Relaxed point defects in Ba5Sc6O14 (Cmc21)

Each is one defect in a periodic cell, named by the atoms that it adds and removes. Nearby atoms may have rearranged, and its site needn't be the most stable one. Unless it was free, the lattice is the bulk crystal's, which may come from another functional.

Ca in place of one Sc atom (Ba20CaO56Sc23, charge +1), loosely relaxed in r2SCAN:
100
Lattice="0 -12.1874 0 12.9332 0 0 6.4666 -6.0937 11.6644" pbc="T T T"
Ba 12.894 -11.992 0.053
Ba 6.232 -6.076 0.097
Ba 4.812 -2.17 0.435
Ba 1.916 -8.174 0.526
Ba 11.279 -8.258 0.622
Ba 8.435 -1.841 0.717
O 6.562 -12.116 1.143
O 12.993 -5.963 1.142
O 6.735 -3.774 1.354
O 13.098 -9.873 1.542
O 2.984 -12.532 1.832
O 3.842 -6.437 1.828
O 9.394 -6.421 1.817
O 10.279 -12.534 1.908
O 9.393 -9.493 1.943
O 2.997 -3.4 1.888
O 3.677 -9.521 1.993
O 6.551 -7.904 2.02
O 10.177 -3.387 1.958
O 13.072 -1.755 2.024
Sc 8.388 -7.935 2.719
Sc 1.979 -1.852 2.709
Sc 4.732 -8 2.77
Sc 11.263 -1.891 2.771
Sc 6.511 -11.996 3.107
Sc 9.915 -11.003 3.115
Sc 12.997 -5.89 3.109
Sc 3.459 -4.921 3.064
Sc 9.669 -4.931 3.106
Sc 3.19 -11.056 3.158
Sc 6.619 -3.66 3.313
Sc 13.082 -9.737 3.463
O 6.614 -13.902 3.663
O 13.026 -7.776 3.732
O 8.2 -11.425 4.035
O 14.682 -5.258 4.032
O 4.875 -11.451 4.137
O 11.335 -5.338 4.092
O 4.966 -4.3 4.222
O 11.394 -10.409 4.295
O 8.2 -4.32 4.317
O 14.7 -10.415 4.416
O 10.999 -13.991 4.698
O 15.095 -13.896 4.657
O 8.562 -7.869 4.657
O 4.518 -7.849 4.693
Ba 4.642 -13.877 5.544
Ba 8.556 -13.673 5.549
Ba 15.003 -7.495 5.534
Ba 11.053 -7.803 5.616
Ba 12.829 -12.324 5.896
Ba 6.573 -6.263 5.859
Ba 8.078 -10.036 6.297
Ba 14.648 -3.851 6.343
Ba 4.51 -10.077 6.43
Ba 11.023 -4.071 6.392
O 6.376 -12.259 7.022
O 12.816 -6.154 6.999
O 12.812 -14.517 7.404
O 12.571 -10.017 7.422
O 6.342 -8.412 7.38
O 10.054 -11.905 7.586
O 15.865 -8.567 7.686
O 9.043 -5.726 7.685
O 9.239 -14.882 7.782
O 16.414 -14.682 7.809
O 9.788 -8.791 7.768
O 16.293 -5.516 7.831
O 6.304 -4.223 7.791
O 15.506 -11.528 8.282
Sc 10.931 -10.294 8.418
Sc 8.13 -16.359 8.564
Sc 17.447 -16.251 8.598
Ca 14.241 -9.612 8.711
Sc 9.795 -13.367 8.913
Sc 9.368 -7.246 8.917
Sc 16.232 -7.163 8.944
Sc 12.827 -6.34 8.934
Sc 6.423 -12.398 8.973
Sc 15.916 -13.333 9.199
Sc 12.819 -14.748 9.315
Sc 6.313 -8.568 9.301
O 12.865 -16.691 9.672
O 6.36 -10.52 9.655
O 15.279 -11.321 9.781
O 14.384 -7.379 9.806
O 11.115 -6.897 9.828
O 8.139 -12.908 9.905
O 17.728 -13.072 9.978
O 11.186 -14.033 10.218
O 7.962 -7.886 10.194
O 17.605 -7.873 10.235
O 14.463 -14.164 10.296
O 11.025 -10.441 10.4
O 8.386 -16.485 10.498
O 17.321 -16.44 10.544
Ba 10.807 -16.871 11.425
Ba 14.868 -16.612 11.427
Ba 8.463 -10.578 11.351
Ba 17.418 -10.764 11.47

Ca in place of one Sc atom (Ba20CaO56Sc23, charge +3), loosely relaxed in r2SCAN:
100
Lattice="0 -12.1874 0 12.9332 0 0 6.4666 -6.0937 11.6644" pbc="T T T"
Ba 0.353 -12.046 0.144
Ba 5.994 -6.037 0.216
Ba 1.83 -8.137 0.547
Ba 4.606 -2.032 0.547
Ba 11.221 -8.173 0.673
Ba 8.145 -1.92 0.755
O 6.393 -12.058 1.197
O 12.972 -5.971 1.194
O 6.472 -3.78 1.45
O 12.989 -9.855 1.543
O 10.081 -12.523 1.845
O 9.263 -6.426 1.797
O 2.658 -12.585 1.884
O 3.814 -6.506 1.868
O 9.982 -3.396 1.896
O 12.9 -1.952 1.928
O 3.542 -9.533 1.989
O 9.383 -9.468 1.973
O 6.448 -8.072 1.973
O 2.898 -3.457 2.002
Sc 8.288 -7.958 2.691
Sc 1.767 -1.977 2.75
Sc 11.071 -1.896 2.655
Sc 4.65 -8.09 2.815
Sc 3.02 -11.063 3.135
Sc 9.834 -11.01 3.126
Sc 3.428 -5.003 3.131
Sc 9.554 -4.934 3.091
Sc 6.406 -11.943 3.155
Sc 12.984 -5.896 3.161
Sc 6.49 -3.639 3.399
Sc 12.948 -9.711 3.478
O 6.484 -13.861 3.691
O 12.953 -7.766 3.829
O 11.278 -5.278 4.031
O 4.722 -11.424 4.103
O 8.11 -11.354 4.054
O 14.686 -5.422 4.121
O 11.28 -10.394 4.35
O 4.897 -4.377 4.311
O 8.123 -4.307 4.33
O 14.549 -10.433 4.411
O 10.821 -13.949 4.599
O 8.5 -7.787 4.626
O 14.842 -14.018 4.691
O 4.431 -7.93 4.75
Ba 4.411 -13.803 5.548
Ba 8.412 -13.648 5.55
Ba 10.942 -7.572 5.567
Ba 12.725 -12.446 5.727
Ba 14.943 -7.649 5.695
Ba 6.515 -6.309 5.83
Ba 8.334 -9.994 6.327
Ba 10.951 -4.006 6.35
Ba 14.566 -4.004 6.342
Ba 4.721 -10.151 6.404
O 6.576 -12.137 6.99
O 12.861 -6.144 7.038
O 12.697 -14.542 7.281
O 6.508 -8.458 7.338
O 16.635 -15.242 7.557
O 16.497 -12.345 7.681
O 10.008 -11.854 7.667
O 16.219 -6.008 7.706
O 9.26 -5.746 7.714
O 9.114 -14.878 7.769
O 12.86 -10.815 7.821
O 10.2 -8.77 7.777
O 6.363 -4.663 7.997
O 15.7 -9.157 8.081
Sc 11.101 -10.391 8.541
Sc 17.425 -4.581 8.54
Sc 8.195 -16.465 8.595
Ca 14.781 -11.27 8.638
Sc 9.729 -13.383 8.909
Sc 9.656 -7.254 8.934
Sc 6.458 -12.213 8.972
Sc 12.965 -6.146 9.006
Sc 16.369 -13.935 9.065
Sc 16.191 -7.392 9.119
Sc 12.911 -14.485 9.176
Sc 6.462 -8.373 9.256
O 16.062 -9.533 9.471
O 13.083 -16.427 9.634
O 14.509 -13.347 9.731
O 6.355 -10.341 9.698
O 8.117 -12.813 9.927
O 11.288 -6.712 9.945
O 17.841 -12.949 10.022
O 17.959 -7.12 9.97
O 11.222 -13.967 10.136
O 14.55 -6.848 10.075
O 16.857 -15.717 10.197
O 8.191 -7.883 10.154
O 8.506 -16.428 10.532
O 10.917 -10.39 10.512
Ba 10.979 -16.607 11.388
Ba 8.436 -10.529 11.387
Ba 14.879 -16.754 11.53
Ba 17.492 -10.755 11.539

Ca in place of one Sc atom (Ba20CaO56Sc23, atomic moments summing to 0.8 μB), loosely relaxed in r2SCAN:
100
Lattice="0 -12.1874 0 12.9332 0 0 6.4666 -6.0937 11.6644" pbc="T T T"
Ba 0.028 -11.997 0.011
Ba 1.83 -8.217 0.545
Ba 4.675 -2.2 0.484
Ba 8.269 -2.107 0.517
Ba 11.175 -8.214 0.574
O 6.456 -12.157 1.143
O 12.925 -6.014 1.152
O 6.49 -3.77 1.515
O 2.843 -12.663 1.641
O 12.999 -9.888 1.578
O 3.689 -9.411 1.844
O 3.623 -6.42 1.835
O 10.101 -12.52 1.857
O 9.297 -9.48 1.929
O 9.379 -6.426 1.875
O 2.844 -3.45 1.925
O 10.083 -3.368 1.934
O 12.934 -1.738 1.949
O 6.494 -7.709 1.993
Sc 1.837 -1.878 2.622
Sc 4.659 -7.93 2.687
Sc 8.305 -7.912 2.705
Sc 11.121 -1.838 2.708
Sc 6.469 -12.031 3.134
Sc 9.802 -10.997 3.099
Sc 12.914 -5.866 3.109
Sc 3.36 -4.939 3.11
Sc 9.579 -4.882 3.103
Ca 2.974 -11.019 3.163
Sc 6.469 -3.657 3.441
Sc 12.842 -9.675 3.51
O 6.505 -13.907 3.802
O 12.827 -7.719 3.785
O 4.895 -11.46 4.148
O 8.143 -11.433 4.078
O 14.592 -5.303 4.073
O 11.267 -5.234 4.08
O 4.808 -4.305 4.349
O 8.114 -4.326 4.346
O 11.187 -10.361 4.386
O 14.989 -13.824 4.579
O 14.393 -10.205 4.588
O 10.958 -13.953 4.656
O 4.424 -7.861 4.651
O 8.445 -7.863 4.657
Ba 4.507 -13.693 5.572
Ba 8.5 -13.705 5.574
Ba 14.896 -7.639 5.561
Ba 10.854 -7.524 5.581
Ba 6.437 -6.319 5.842
Ba 12.925 -12.344 5.892
Ba 4.646 -10.078 6.342
Ba 8.267 -10.085 6.337
Ba 14.816 -4.039 6.376
Ba 11.174 -3.95 6.361
O 6.484 -12.274 7.005
O 12.959 -6.103 6.998
O 13.026 -14.559 7.334
O 6.453 -8.454 7.334
O 10.064 -11.86 7.672
O 15.796 -11.86 7.715
O 10.092 -8.81 7.746
O 9.362 -5.775 7.685
O 16.602 -5.739 7.719
O 9.338 -14.902 7.771
O 16.604 -14.896 7.779
O 15.755 -8.791 7.774
O 6.508 -4.413 7.825
O 12.932 -10.555 7.908
Sc 8.331 -16.459 8.525
Sc 11.089 -10.363 8.544
Sc 17.63 -16.428 8.574
Sc 14.769 -10.353 8.564
Sc 9.816 -13.367 8.934
Sc 16.059 -13.392 8.947
Sc 9.591 -7.309 8.929
Sc 16.295 -7.281 8.929
Sc 6.462 -12.381 8.96
Sc 12.941 -6.265 8.955
Sc 12.945 -14.655 9.268
Sc 6.463 -8.568 9.261
O 6.459 -10.512 9.63
O 12.91 -16.596 9.656
O 8.126 -12.992 9.91
O 17.735 -12.985 9.934
O 11.289 -6.934 9.884
O 14.618 -6.849 9.904
O 11.317 -13.904 10.126
O 8.113 -7.885 10.146
O 14.604 -14.018 10.177
O 17.749 -7.892 10.162
O 8.487 -16.525 10.486
O 17.44 -16.478 10.518
O 10.889 -10.435 10.483
O 14.947 -10.404 10.511
Ba 14.977 -16.749 11.381
Ba 8.464 -10.715 11.399
Ba 17.382 -10.674 11.405
Ba 10.916 -16.849 11.453
Ba 12.917 -11.976 11.645

Ca in place of one Sc atom (Ba20CaO56Sc23, charge +2, atomic moments summing to 0.8 μB), loosely relaxed in r2SCAN:
100
Lattice="0 -12.1874 0 12.9332 0 0 6.4666 -6.0937 11.6644" pbc="T T T"
Ba 0.355 -12.051 0.166
Ba 5.964 -6.034 0.203
Ba 1.837 -8.157 0.537
Ba 4.614 -2.062 0.524
Ba 11.211 -8.147 0.652
Ba 8.162 -1.927 0.739
O 6.391 -12.073 1.198
O 12.968 -5.99 1.191
O 6.484 -3.784 1.442
O 12.967 -9.841 1.538
O 10.092 -12.516 1.836
O 9.273 -6.437 1.79
O 2.654 -12.584 1.862
O 3.823 -6.501 1.861
O 9.984 -3.39 1.899
O 3.541 -9.548 1.992
O 9.406 -9.463 1.968
O 6.443 -8.084 1.969
O 2.903 -3.463 1.992
O 12.918 -1.955 1.959
Sc 8.289 -7.965 2.695
Sc 11.074 -1.89 2.675
Sc 4.643 -8.097 2.816
Sc 1.795 -1.976 2.773
Sc 3.025 -11.084 3.136
Sc 9.846 -11.01 3.122
Sc 3.435 -4.997 3.129
Sc 9.56 -4.941 3.075
Sc 6.411 -11.952 3.151
Sc 12.99 -5.9 3.157
Sc 6.506 -3.64 3.39
Sc 12.952 -9.709 3.475
O 6.511 -13.868 3.693
O 12.972 -7.766 3.831
O 8.114 -11.345 4.041
O 11.282 -5.287 4.019
O 4.722 -11.452 4.104
O 14.692 -5.419 4.115
O 4.909 -4.365 4.306
O 8.13 -4.326 4.321
O 11.286 -10.385 4.352
O 14.555 -10.431 4.402
O 10.82 -13.953 4.595
O 8.507 -7.8 4.618
O 14.903 -13.983 4.703
O 4.428 -7.919 4.742
Ba 4.473 -13.831 5.551
Ba 8.433 -13.631 5.566
Ba 10.952 -7.587 5.565
Ba 12.732 -12.442 5.74
Ba 14.945 -7.638 5.726
Ba 6.531 -6.319 5.822
Ba 8.338 -10.023 6.345
Ba 10.93 -4.003 6.335
Ba 14.583 -3.995 6.331
Ba 4.722 -10.116 6.381
O 6.527 -12.105 6.987
O 12.867 -6.125 7.041
O 12.708 -14.566 7.265
O 6.519 -8.452 7.324
O 16.616 -15.231 7.567
O 16.415 -12.355 7.661
O 9.972 -11.867 7.678
O 16.251 -6.015 7.701
O 9.255 -5.757 7.712
O 9.097 -14.889 7.771
O 12.87 -10.869 7.849
O 10.217 -8.784 7.772
O 6.353 -4.644 7.981
O 15.751 -9.177 8.128
Sc 11.116 -10.425 8.533
Sc 17.426 -4.58 8.539
Sc 8.191 -16.478 8.596
Ca 14.74 -11.224 8.765
Sc 9.684 -13.38 8.914
Sc 6.442 -12.181 8.94
Sc 9.673 -7.265 8.922
Sc 12.97 -6.134 8.995
Sc 16.311 -14.003 9.114
Sc 16.204 -7.397 9.127
Sc 12.873 -14.48 9.164
Sc 6.48 -8.349 9.237
O 13.072 -16.412 9.643
O 16.062 -9.519 9.569
O 6.376 -10.312 9.691
O 14.475 -13.373 9.757
O 8.066 -12.835 9.936
O 17.731 -12.849 9.927
O 11.296 -6.712 9.943
O 17.978 -7.099 9.964
O 11.19 -13.971 10.134
O 14.562 -6.824 10.071
O 16.844 -15.703 10.2
O 8.202 -7.869 10.153
O 8.489 -16.437 10.531
O 10.907 -10.401 10.499
Ba 10.958 -16.616 11.382
Ba 8.456 -10.534 11.361
Ba 17.525 -10.71 11.549
Ba 14.855 -16.743 11.551

Mn in place of one Sc atom (Ba20MnO56Sc23, charge +2, atomic moments summing to 1.9 μB), loosely relaxed in r2SCAN:
100
Lattice="0 -12.1874 0 12.9332 0 0 6.4666 -6.0937 11.6644" pbc="T T T"
Ba 0.023 -11.958 0.015
Ba 6.275 -5.988 0.112
Ba 1.839 -8.195 0.498
Ba 11.128 -8.205 0.524
Ba 4.67 -2.107 0.551
Ba 8.282 -1.977 0.636
O 12.916 -5.998 1.136
O 6.504 -12.119 1.172
O 12.954 -9.817 1.501
O 6.535 -3.764 1.454
O 3.755 -6.418 1.841
O 2.844 -12.531 1.856
O 10.078 -12.525 1.896
O 9.302 -6.422 1.864
O 2.843 -3.405 1.94
O 10.091 -3.378 1.926
O 3.607 -9.492 1.97
O 9.33 -9.474 1.961
O 6.461 -7.852 2.047
O 12.941 -1.679 2.001
Sc 8.3 -7.94 2.744
Sc 1.828 -1.851 2.717
Sc 11.126 -1.846 2.724
Sc 4.642 -7.978 2.776
Sc 6.473 -11.985 3.127
Sc 3.09 -11.021 3.119
Sc 9.827 -10.992 3.131
Sc 12.942 -5.908 3.103
Sc 3.38 -4.917 3.096
Sc 9.59 -4.898 3.099
Sc 12.937 -9.721 3.431
Sc 6.504 -3.656 3.388
O 6.51 -13.889 3.714
O 12.933 -7.772 3.795
O 4.782 -11.447 4.087
O 8.138 -11.402 4.104
O 14.633 -5.362 4.065
O 11.285 -5.295 4.066
O 4.837 -4.263 4.313
O 8.139 -4.285 4.338
O 11.299 -10.397 4.358
O 14.572 -10.395 4.363
O 10.943 -13.98 4.671
O 14.944 -13.954 4.669
O 4.435 -7.895 4.719
O 8.478 -7.888 4.689
Ba 4.499 -13.804 5.5
Ba 8.484 -13.726 5.534
Ba 10.906 -7.571 5.555
Ba 14.912 -7.62 5.563
Ba 12.889 -12.451 5.788
Ba 6.494 -6.305 5.862
Ba 4.675 -10.092 6.316
Ba 14.727 -3.993 6.348
Ba 8.32 -10.082 6.39
Ba 11.113 -3.99 6.377
O 6.417 -12.216 6.988
O 12.952 -6.156 7.013
O 6.441 -8.473 7.336
O 12.949 -14.524 7.358
O 10.28 -11.82 7.711
O 9.289 -5.753 7.7
O 16.541 -5.825 7.734
O 9.302 -14.865 7.764
O 16.522 -14.858 7.783
O 15.581 -11.705 7.751
O 10.171 -8.8 7.798
O 6.439 -4.388 7.838
O 13.178 -10.358 7.92
O 15.626 -8.986 7.865
Sc 8.274 -16.415 8.549
Mn 14.777 -10.367 8.477
Sc 17.549 -16.445 8.551
Sc 11.196 -10.301 8.597
Sc 9.841 -13.348 8.917
Sc 6.439 -12.359 8.936
Sc 9.577 -7.274 8.939
Sc 15.981 -13.381 8.961
Sc 16.24 -7.312 8.984
Sc 12.92 -6.267 8.969
Sc 12.91 -14.652 9.28
Sc 6.442 -8.56 9.264
O 12.921 -16.59 9.644
O 6.441 -10.499 9.644
O 8.141 -12.923 9.86
O 17.651 -12.911 9.879
O 11.256 -6.877 9.925
O 14.585 -6.896 9.943
O 14.915 -10.458 10.125
O 8.106 -7.907 10.146
O 11.262 -13.974 10.187
O 14.566 -13.978 10.194
O 17.68 -7.963 10.167
O 8.466 -16.486 10.491
O 17.378 -16.497 10.486
O 10.942 -10.406 10.491
Ba 10.9 -16.78 11.426
Ba 14.937 -16.711 11.42
Ba 17.425 -10.678 11.444
Ba 8.478 -10.645 11.378

Mn in place of one Sc atom (Ba20MnO56Sc23, atomic moments summing to 3.8 μB), loosely relaxed in r2SCAN:
100
Lattice="0 -12.1874 0 12.9332 0 0 6.4666 -6.0937 11.6644" pbc="T T T"
Ba 6.473 -5.897 0.029
Ba 12.852 -11.977 0.057
Ba 11.063 -8.163 0.53
Ba 4.674 -2.101 0.52
Ba 8.292 -2.121 0.525
Ba 1.722 -8.178 0.629
O 12.923 -5.969 1.124
O 6.474 -12.152 1.189
O 6.474 -3.734 1.523
O 12.716 -9.847 1.613
O 10.144 -12.557 1.816
O 2.785 -12.47 1.877
O 9.316 -9.503 1.942
O 9.269 -6.466 1.86
O 3.634 -6.433 1.878
O 2.878 -3.372 1.945
O 3.569 -9.487 1.98
O 6.465 -7.857 2.01
O 10.089 -3.438 1.958
O 12.937 -1.786 1.964
Sc 4.641 -7.955 2.73
Sc 8.286 -7.984 2.744
Sc 11.122 -1.893 2.716
Sc 1.824 -1.841 2.709
Sc 6.506 -11.996 3.138
Sc 9.927 -11.027 3.052
Sc 12.972 -5.919 3.073
Sc 9.59 -4.967 3.116
Sc 3.387 -4.894 3.105
Sc 3.075 -10.991 3.164
Mn 13.007 -9.743 3.388
Sc 6.5 -3.62 3.451
O 13.122 -7.839 3.564
O 6.511 -13.861 3.834
O 4.805 -11.397 4.075
O 8.227 -11.406 4.051
O 11.282 -5.427 4.071
O 14.62 -5.292 4.059
O 11.495 -10.536 4.221
O 4.846 -4.288 4.342
O 8.133 -4.348 4.345
O 14.539 -10.295 4.398
O 14.956 -13.922 4.647
O 10.931 -14.007 4.653
O 4.486 -7.881 4.674
O 8.565 -7.901 4.68
Ba 11.06 -7.745 5.491
Ba 14.967 -7.64 5.513
Ba 4.462 -13.696 5.577
Ba 8.524 -13.662 5.603
Ba 12.954 -12.384 5.81
Ba 6.503 -6.278 5.866
Ba 4.673 -10.072 6.39
Ba 8.266 -10.061 6.362
Ba 11.074 -4.036 6.374
Ba 14.728 -3.985 6.354
O 6.473 -12.225 7.001
O 12.898 -6.17 6.974
O 12.902 -14.57 7.326
O 6.484 -8.423 7.344
O 10.054 -11.846 7.706
O 15.772 -11.838 7.679
O 10.131 -8.791 7.72
O 16.529 -5.736 7.709
O 9.281 -14.881 7.816
O 16.549 -14.878 7.767
O 12.922 -10.494 7.805
O 15.759 -8.789 7.76
O 9.262 -5.718 7.759
O 6.445 -4.39 7.856
Sc 11.111 -10.348 8.546
Sc 14.74 -10.338 8.54
Sc 8.247 -16.406 8.624
Sc 17.553 -16.424 8.57
Sc 16.035 -13.357 8.926
Sc 9.584 -7.292 8.904
Sc 16.261 -7.271 8.927
Sc 12.911 -6.268 8.938
Sc 9.805 -13.362 8.973
Sc 6.474 -12.351 8.959
Sc 12.916 -14.651 9.255
Sc 6.467 -8.528 9.271
O 12.899 -16.595 9.639
O 6.465 -10.475 9.616
O 17.723 -12.941 9.895
O 11.247 -6.863 9.904
O 14.575 -6.873 9.905
O 8.125 -12.953 9.96
O 11.286 -13.963 10.177
O 14.572 -13.973 10.151
O 8.138 -7.898 10.156
O 17.736 -7.865 10.159
O 17.364 -16.481 10.515
O 10.937 -10.392 10.491
O 14.931 -10.411 10.484
O 8.394 -16.436 10.58
Ba 10.861 -16.761 11.421
Ba 14.915 -16.768 11.408
Ba 8.482 -10.629 11.395
Ba 17.389 -10.64 11.379

Mn in place of one Sc atom (Ba20MnO56Sc23, charge -2, atomic moments summing to 4.2 μB), loosely relaxed in r2SCAN:
100
Lattice="0 -12.1874 0 12.9332 0 0 6.4666 -6.0937 11.6644" pbc="T T T"
Ba 6.419 -5.898 0.026
Ba 12.915 -11.961 0.096
Ba 1.814 -8.19 0.547
Ba 11.13 -8.182 0.541
Ba 4.73 -2.188 0.541
Ba 8.363 -2.06 0.559
O 12.897 -6.032 1.148
O 6.605 -12.192 1.167
O 12.895 -9.752 1.481
O 6.574 -3.754 1.547
O 3.087 -12.579 1.774
O 3.7 -6.369 1.845
O 13.033 -2.05 1.793
O 10.289 -12.535 1.861
O 9.269 -6.436 1.866
O 9.341 -9.498 1.962
O 3.562 -9.436 1.966
O 6.468 -7.896 1.953
O 2.911 -3.352 1.967
O 10.123 -3.392 1.989
Sc 4.628 -7.955 2.707
Sc 8.277 -7.97 2.719
Sc 11.282 -1.895 2.7
Sc 1.857 -1.73 2.69
Sc 6.528 -12.005 3.129
Mn 2.953 -11.08 3.116
Sc 9.966 -11.006 3.102
Sc 12.942 -5.95 3.106
Sc 3.391 -4.874 3.118
Sc 9.589 -4.928 3.119
Sc 13.135 -9.84 3.427
Sc 6.533 -3.621 3.476
O 12.988 -7.821 3.742
O 6.568 -13.874 3.842
O 4.869 -11.412 4.007
O 14.614 -5.325 4.038
O 8.257 -11.423 4.06
O 11.261 -5.394 4.083
O 11.398 -10.343 4.343
O 4.866 -4.269 4.353
O 8.167 -4.314 4.387
O 14.853 -10.081 4.524
O 11.04 -14.013 4.647
O 14.959 -14.112 4.659
O 8.462 -7.876 4.661
O 4.503 -7.734 4.651
Ba 4.462 -13.669 5.495
Ba 10.97 -7.751 5.499
Ba 14.952 -7.578 5.528
Ba 8.598 -13.667 5.567
Ba 13.052 -12.434 5.833
Ba 6.453 -6.291 5.872
Ba 4.465 -10.038 6.16
Ba 8.147 -10.062 6.344
Ba 14.765 -3.983 6.33
Ba 11.102 -4.045 6.363
O 6.437 -12.212 6.991
O 12.877 -6.117 7.026
O 12.941 -14.608 7.346
O 6.324 -8.456 7.325
O 9.965 -11.839 7.649
O 16.583 -14.875 7.749
O 15.645 -11.883 7.656
O 10.015 -8.813 7.728
O 9.298 -5.744 7.725
O 16.574 -5.749 7.702
O 9.317 -14.885 7.806
O 12.853 -10.491 7.845
O 15.684 -8.779 7.782
O 6.475 -4.402 7.882
Sc 11.02 -10.358 8.533
Sc 14.685 -10.345 8.54
Sc 8.298 -16.428 8.606
Sc 17.576 -16.423 8.569
Sc 15.994 -13.383 8.908
Sc 9.757 -13.321 8.947
Sc 6.416 -12.322 8.943
Sc 9.545 -7.3 8.92
Sc 16.23 -7.271 8.929
Sc 12.868 -6.245 8.985
Sc 12.86 -14.665 9.278
Sc 6.367 -8.535 9.254
O 12.785 -16.592 9.735
O 6.425 -10.468 9.661
O 8.068 -12.935 9.919
O 17.665 -12.922 9.886
O 11.236 -6.961 9.908
O 14.568 -6.815 9.918
O 14.552 -14.04 10.146
O 11.298 -13.772 10.118
O 8.024 -7.825 10.101
O 17.642 -7.917 10.191
O 8.478 -16.48 10.545
O 17.357 -16.483 10.507
O 10.823 -10.403 10.478
O 14.897 -10.426 10.481
Ba 14.897 -16.7 11.41
Ba 17.348 -10.653 11.411
Ba 8.375 -10.584 11.484
Ba 10.841 -16.939 11.644

Mn in place of one Sc atom (Ba20MnO56Sc23, charge -1, atomic moments summing to 4.6 μB), loosely relaxed in r2SCAN:
100
Lattice="0 -12.1874 0 12.9332 0 0 6.4666 -6.0937 11.6644" pbc="T T T"
Ba 6.454 -5.872 0.004
Ba 12.901 -11.97 0.051
Ba 4.668 -2.111 0.511
Ba 8.292 -2.096 0.52
Ba 1.764 -8.211 0.616
Ba 11.171 -8.216 0.595
O 12.938 -5.977 1.133
O 6.484 -12.155 1.168
O 12.925 -9.862 1.464
O 6.481 -3.724 1.519
O 2.821 -12.515 1.862
O 10.169 -12.514 1.859
O 3.639 -9.482 1.949
O 3.667 -6.416 1.862
O 9.305 -6.422 1.867
O 2.879 -3.389 1.946
O 9.31 -9.481 1.951
O 6.48 -7.808 1.971
O 10.077 -3.392 1.954
O 12.949 -1.798 1.965
Sc 4.663 -7.94 2.715
Sc 8.293 -7.938 2.72
Sc 1.833 -1.856 2.713
Sc 11.134 -1.863 2.719
Sc 6.484 -12 3.124
Sc 3.075 -10.983 3.128
Sc 9.902 -10.981 3.12
Sc 12.947 -5.913 3.099
Sc 3.382 -4.908 3.113
Sc 9.583 -4.914 3.124
Mn 12.964 -9.804 3.402
Sc 6.487 -3.613 3.45
O 12.96 -7.778 3.655
O 6.494 -13.86 3.831
O 4.8 -11.403 4.064
O 8.174 -11.405 4.054
O 11.268 -5.33 4.078
O 14.629 -5.321 4.069
O 4.84 -4.287 4.348
O 11.264 -10.351 4.416
O 14.648 -10.353 4.429
O 8.123 -4.304 4.356
O 10.937 -13.964 4.658
O 14.957 -13.969 4.655
O 4.48 -7.852 4.656
O 8.479 -7.856 4.663
Ba 11.007 -7.737 5.457
Ba 14.898 -7.711 5.465
Ba 4.455 -13.69 5.578
Ba 8.521 -13.665 5.587
Ba 12.949 -12.355 5.789
Ba 6.474 -6.294 5.867
Ba 8.27 -10.058 6.339
Ba 4.636 -10.07 6.357
Ba 11.099 -4.034 6.365
Ba 14.739 -4.013 6.361
O 6.457 -12.218 7.004
O 12.921 -6.147 6.985
O 12.918 -14.552 7.315
O 6.457 -8.447 7.35
O 10.025 -11.854 7.711
O 15.803 -11.852 7.716
O 10.122 -8.803 7.737
O 15.724 -8.798 7.749
O 9.274 -5.745 7.72
O 16.557 -5.744 7.702
O 9.291 -14.892 7.785
O 16.559 -14.889 7.771
O 12.92 -10.571 7.866
O 6.454 -4.398 7.852
Sc 8.271 -16.429 8.586
Sc 17.566 -16.433 8.573
Sc 11.091 -10.365 8.552
Sc 14.748 -10.358 8.557
Sc 9.584 -7.296 8.905
Sc 16.26 -7.283 8.906
Sc 12.925 -6.266 8.938
Sc 9.788 -13.378 8.96
Sc 16.052 -13.384 8.951
Sc 6.458 -12.356 8.963
Sc 12.918 -14.641 9.242
Sc 6.451 -8.548 9.28
O 12.911 -16.585 9.625
O 6.45 -10.492 9.652
O 8.11 -12.974 9.94
O 17.735 -12.982 9.925
O 11.256 -6.869 9.897
O 14.591 -6.86 9.904
O 8.131 -7.907 10.144
O 11.281 -13.958 10.158
O 14.561 -13.968 10.154
O 17.709 -7.896 10.15
O 8.474 -16.474 10.526
O 17.364 -16.484 10.512
O 10.914 -10.403 10.497
O 14.931 -10.399 10.501
Ba 10.903 -16.769 11.408
Ba 14.934 -16.739 11.404
Ba 8.465 -10.67 11.42
Ba 17.378 -10.7 11.418
